Relaxed surfaces of Al6WO12 (R-3)

Miller indices refer to the conventional cell with roughly a = 8.5 Å, c = 7.9 Å. A slab's termination, or an adsorbate's site, needn't be the most stable one. Unless it was free, the lattice is the bulk crystal's, which may come from another functional.

A (0001) slab (24 Al, 48 O and 4 W atoms), relaxed in r2SCAN:
76
Lattice="8.6044 0 0 4.3022 7.4517 0 0 0 24.8681" pbc="T T F"
O 7.972 1.531 7.333
O 11.898 6.138 7.333
O 5.944 7.234 7.333
O 9.672 3.606 7.934
O 6.891 4.724 7.934
O 9.25 6.574 7.934
W 0 0 8.113
Al 7.866 3.165 8.231
Al 10.535 5.23 8.231
Al 7.412 6.509 8.231
Al 5.368 0.74 8.806
O 3.465 1.021 8.752
Al 2.259 2.433 8.806
O 5.988 2.49 8.752
O 3.454 3.94 8.752
Al 5.279 4.279 8.806
O 9.39 1.407 9.409
O 5.128 6.068 9.409
O 11.295 7.428 9.409
O 7.795 3.572 10.074
O 10.218 4.965 10.074
O 7.8 6.366 10.074
O 5.202 0.999 10.684
O 2.566 2.447 10.684
O 5.138 4.006 10.684
Al 3.384 0.721 10.838
Al 6.288 2.57 10.838
Al 3.235 4.161 10.838
W 8.604 4.968 11.14
Al 9.43 1.739 11.27
Al 5.396 5.867 11.27
Al 10.988 7.297 11.27
O 1.72 0.108 11.513
O 7.651 1.435 11.513
O 3.536 5.908 11.513
O 9.386 3.582 12.137
O 7.013 4.984 12.137
O 9.414 6.337 12.137
O 3.492 1.114 12.731
O 5.893 2.468 12.731
O 3.521 3.87 12.731
O 9.37 1.543 13.355
O 5.256 6.017 13.355
O 11.187 7.343 13.355
Al 1.919 0.155 13.598
Al 7.511 1.584 13.598
Al 3.477 5.712 13.598
W 4.302 2.484 13.728
Al 9.672 3.291 14.03
Al 6.618 4.882 14.03
Al 9.523 6.731 14.03
O 7.768 3.446 14.184
O 10.341 5.005 14.184
O 7.704 6.453 14.184
O 5.106 1.085 14.794
O 2.689 2.487 14.794
O 5.111 3.88 14.794
O 1.611 0.024 15.459
O 7.778 1.384 15.459
O 3.517 6.044 15.459
Al 7.627 3.173 16.062
O 9.453 3.511 16.116
O 6.919 4.961 16.116
Al 10.647 5.019 16.062
O 9.442 6.431 16.116
Al 7.539 6.711 16.062
Al 5.495 0.943 16.637
Al 2.371 2.222 16.637
Al 5.041 4.287 16.637
W 0 0 16.755
O 3.657 0.878 16.934
O 6.016 2.728 16.934
O 3.234 3.846 16.934
O 6.962 0.217 17.535
O 1.009 1.313 17.535
O 4.935 5.921 17.535
